Relaxed structures: Pnnm InS(100) on Pnma CaZrO3(100)

2 cells of InS(100) on 2 of CaZrO3(100), with [001] along [010]; the film is strained by +4.2% and +1.1% in the plane and −5.8% along its normal. The learned potential PET-MAD placed the film on the substrate, for up to three pairs of terminations. DFT then relaxed up to 6 Å on each side of the interface, with the rest of the substrate held and the rest of the film rigid, and the same atoms of each slab alone.

The interface (28 Ca, 40 In, 84 O, 40 S and 28 Zr atoms), relaxed in r2SCAN+rVV10:
220
Lattice="0 7.9986 0 -11.1439 0 0 0 0 57.6" pbc="T T F"
O -7.447 0.136 7.232
O -1.875 0.136 7.232
O -7.447 3.867 7.226
O -1.875 3.867 7.226
O -10.604 2.001 7.722
O -5.032 2.001 7.722
Ca -8.235 6.001 7.906
Ca -2.663 6.001 7.906
Zr -5.74 0.099 8.144
Zr -0.168 0.099 8.144
Zr -5.74 3.903 8.141
Zr -0.169 3.903 8.141
Ca -8.427 2.005 8.183
Ca -2.855 2.005 8.183
O -5.898 6 8.186
O -0.326 6 8.186
O -9.444 4.42 9.209
O -3.872 4.42 9.209
O -9.447 7.573 9.213
O -3.875 7.573 9.213
O -6.574 0.414 9.908
O -1.002 0.414 9.908
O -6.575 3.583 9.904
O -1.003 3.583 9.904
Ca -11.039 6 10.631
Ca -5.467 6 10.631
O -8.951 2 10.672
O -3.379 2 10.672
Zr -8.397 0.003 10.926
Zr -2.825 0.003 10.926
Zr -8.396 3.997 10.927
Zr -2.824 3.997 10.927
O -7.754 5.998 11.121
O -2.182 5.998 11.121
Ca -5.647 2.001 11.317
Ca -0.075 2.001 11.317
O -10.028 4.466 12.116
O -4.456 4.466 12.116
O -10.027 7.531 12.118
O -4.455 7.531 12.118
O -7.261 0.454 12.682
O -1.69 0.454 12.682
O -7.261 3.545 12.682
O -1.69 3.545 12.682
Ca -8.433 5.999 13.531
Ca -2.861 5.999 13.531
O -10.546 2 13.594
O -4.975 2 13.594
Zr -5.572 0 13.833
Zr 0 0 13.833
Zr -5.572 3.999 13.833
Zr 0 3.999 13.833
Ca -8.283 2 14.135
Ca -2.711 2 14.135
O -6.169 5.999 14.072
O -0.597 5.999 14.072
O -9.454 4.454 14.984
O -3.882 4.454 14.984
O -9.454 7.544 14.984
O -3.882 7.544 14.984
O -6.668 0.454 15.565
O -1.096 0.454 15.565
O -6.668 3.545 15.565
O -1.096 3.545 15.565
Ca -11.069 5.999 16.414
Ca -5.497 5.999 16.414
O -8.955 2 16.477
O -3.383 2 16.477
Zr -8.358 0 16.716
Zr -2.786 0 16.716
Zr -8.358 3.999 16.716
Zr -2.786 3.999 16.716
Ca -5.647 2 17.018
Ca -0.075 2 17.018
O -7.761 5.999 16.955
O -2.189 5.999 16.955
O -10.047 4.454 17.867
O -4.476 4.454 17.867
O -10.047 7.544 17.867
O -4.476 7.544 17.867
O -7.261 0.454 18.448
O -1.69 0.454 18.448
O -7.261 3.545 18.448
O -1.69 3.545 18.448
Ca -8.433 5.999 19.297
Ca -2.861 5.999 19.297
O -10.546 2 19.36
O -4.975 2 19.36
Zr -5.572 0 19.599
Zr 0 0 19.599
Zr -5.572 3.999 19.599
Zr 0 3.999 19.599
O -6.169 5.999 19.837
O -0.597 5.999 19.837
Ca -8.283 2 19.901
Ca -2.711 2 19.901
O -9.454 4.454 20.749
O -3.882 4.454 20.749
O -9.454 7.544 20.749
O -3.882 7.544 20.749
O -6.703 0.478 21.315
O -1.093 0.458 21.327
O -6.704 3.511 21.329
O -1.089 3.577 21.346
Ca -11.077 5.963 22.09
Ca -5.47 5.991 22.086
O -3.327 2.006 22.223
O -8.972 1.988 22.314
Zr -8.336 3.975 22.503
Zr -2.748 4.029 22.544
Zr -8.333 7.996 22.471
Zr -2.736 7.977 22.522
O -2.183 6.006 22.617
Ca -5.546 1.98 22.717
O -7.76 5.983 22.671
Ca -0.13 2.021 22.794
O -4.657 4.277 23.435
O -4.63 7.698 23.42
O -10.146 7.521 23.548
O -10.128 4.442 23.6
O -1.679 0.604 24.2
O -1.693 3.475 24.236
O -7.371 0.288 24.291
O -7.439 3.652 24.362
Ca -8.292 6.021 24.996
O -10.627 2.008 25.239
O -5.317 1.969 25.202
Zr -5.45 4.084 25.223
Zr -5.381 7.868 25.223
Zr -0.027 7.889 25.19
Zr -11.141 4.073 25.279
Ca -8.38 1.868 25.566
O -6.119 5.988 25.603
O -0.741 6.001 25.618
Ca -2.942 2.02 25.815
O -3.843 4.096 26.3
O -9.431 7.694 26.291
O -3.74 7.847 26.258
O -9.537 4.654 26.467
Ca -2.763 5.949 26.82
S -1.096 3.35 27.828
In -9.906 6.21 27.753
S -0.727 7.678 28.179
S -8.119 2.417 28.535
In -10.553 1.826 28.653
S -7.681 6.55 28.785
S -3.742 1.37 29.433
S -3.553 5.479 29.574
In -2.174 3.368 30.266
In -7.768 4.454 30.253
In -7.715 0.535 30.36
In -2.169 7.572 30.45
S -10.216 4.717 30.825
S -10.179 0.82 31.021
In -5.243 4.94 31.348
In -5.214 0.991 31.391
In -10.426 2.82 32.697
In -10.425 6.581 32.662
S -4.574 2.946 32.905
S -7.915 6.861 32.949
S -4.63 6.913 32.885
S -7.909 2.885 32.99
In -1.994 2.888 33.354
In -1.994 6.887 33.354
In -7.567 0.884 34.548
In -7.567 4.883 34.548
S -10.082 0.898 35.047
S -2.375 0.882 34.968
S -10.082 4.897 35.047
S -2.375 4.881 34.968
In -4.889 0.892 35.468
In -4.889 4.892 35.468
In -10.46 2.892 36.662
In -10.46 6.891 36.662
S -4.51 2.894 37.081
S -4.51 6.893 37.081
S -7.945 2.88 37.16
S -7.945 6.88 37.16
In -1.994 2.888 37.582
In -1.994 6.887 37.582
In -7.567 0.884 38.776
In -7.567 4.883 38.776
S -2.375 0.882 39.196
S -2.375 4.881 39.196
S -10.082 0.898 39.275
S -10.082 4.897 39.275
In -4.889 0.892 39.696
In -4.889 4.892 39.696
In -10.46 2.892 40.89
In -10.46 6.891 40.89
S -4.51 2.894 41.31
S -4.51 6.893 41.31
S -7.945 2.88 41.388
S -7.945 6.88 41.388
In -1.994 2.888 41.81
In -1.994 6.887 41.81
In -7.567 0.884 43.004
In -7.567 4.883 43.004
S -2.375 0.882 43.424
S -2.375 4.881 43.424
S -10.082 0.898 43.503
S -10.082 4.897 43.503
In -4.868 0.885 43.866
In -4.868 4.884 43.866
In -10.598 2.898 45.066
In -10.598 6.898 45.066
S -4.569 2.885 45.469
S -4.569 6.884 45.469
S -8.231 2.902 46.008
S -8.231 6.901 46.008
In -2.083 2.892 46.182
In -2.083 6.891 46.182
In -6.908 0.903 47.036
In -6.908 4.903 47.036
S -2.267 0.893 47.736
S -2.267 4.892 47.736
In -4.568 0.894 48.796
In -4.568 4.893 48.796
S -4.964 2.891 50.09
S -4.964 6.891 50.09

The strained slab of Pnnm InS(100) alone (40 In and 40 S atoms), relaxed in r2SCAN+rVV10:
80
Lattice="0 7.9986 0 -11.1439 0 0 0 0 38.4" pbc="T T F"
S -10.507 0.707 7.238
S -10.505 4.706 7.238
In -10.196 2.706 8.548
In -10.196 6.706 8.549
S -7.889 2.705 9.641
S -7.889 6.705 9.641
In -1.356 2.706 10.33
In -1.356 6.705 10.33
In -7.681 0.706 11.163
In -7.681 4.705 11.163
S -2.699 0.706 11.301
S -2.701 4.705 11.298
S -10.142 0.704 11.932
S -10.142 4.703 11.932
In -5.052 0.705 12.28
In -5.052 4.704 12.28
In -10.474 2.703 13.512
In -10.474 6.702 13.512
S -4.522 2.704 13.84
S -4.522 6.703 13.84
S -7.979 2.704 14.022
S -7.979 6.703 14.022
In -2.037 2.705 14.401
In -2.037 6.705 14.401
In -7.61 0.701 15.594
In -7.61 4.7 15.594
S -2.418 0.699 16.014
S -2.418 4.698 16.014
S -10.125 0.715 16.093
S -10.125 4.715 16.093
In -4.932 0.71 16.514
In -4.932 4.709 16.514
In -10.503 2.709 17.708
In -10.503 6.708 17.708
S -4.553 2.711 18.128
S -4.553 6.711 18.128
S -7.988 2.697 18.206
S -7.988 6.697 18.206
In -2.037 2.705 18.629
In -2.037 6.705 18.629
In -7.61 0.701 19.822
In -7.61 4.7 19.822
S -2.418 0.699 20.242
S -2.418 4.698 20.242
S -10.125 0.715 20.321
S -10.125 4.715 20.321
In -4.932 0.71 20.742
In -4.932 4.709 20.742
In -10.503 2.709 21.936
In -10.503 6.708 21.936
S -7.988 2.697 22.434
S -4.553 2.711 22.356
S -7.988 6.697 22.434
S -4.553 6.711 22.356
In -2.037 2.705 22.857
In -2.037 6.705 22.857
In -7.61 0.701 24.05
In -7.61 4.7 24.05
S -10.125 0.715 24.549
S -2.418 0.699 24.47
S -10.125 4.715 24.549
S -2.418 4.698 24.47
In -4.911 0.702 24.913
In -4.911 4.701 24.913
In -10.642 2.716 26.112
In -10.642 6.715 26.112
S -4.612 2.702 26.515
S -4.612 6.701 26.515
S -8.274 2.719 27.054
S -8.274 6.718 27.054
In -2.126 2.709 27.228
In -2.126 6.708 27.228
In -6.951 0.721 28.082
In -6.951 4.72 28.082
S -2.31 0.71 28.783
S -2.31 4.709 28.783
In -4.611 0.711 29.843
In -4.611 4.71 29.843
S -5.007 2.709 31.137
S -5.007 6.708 31.137
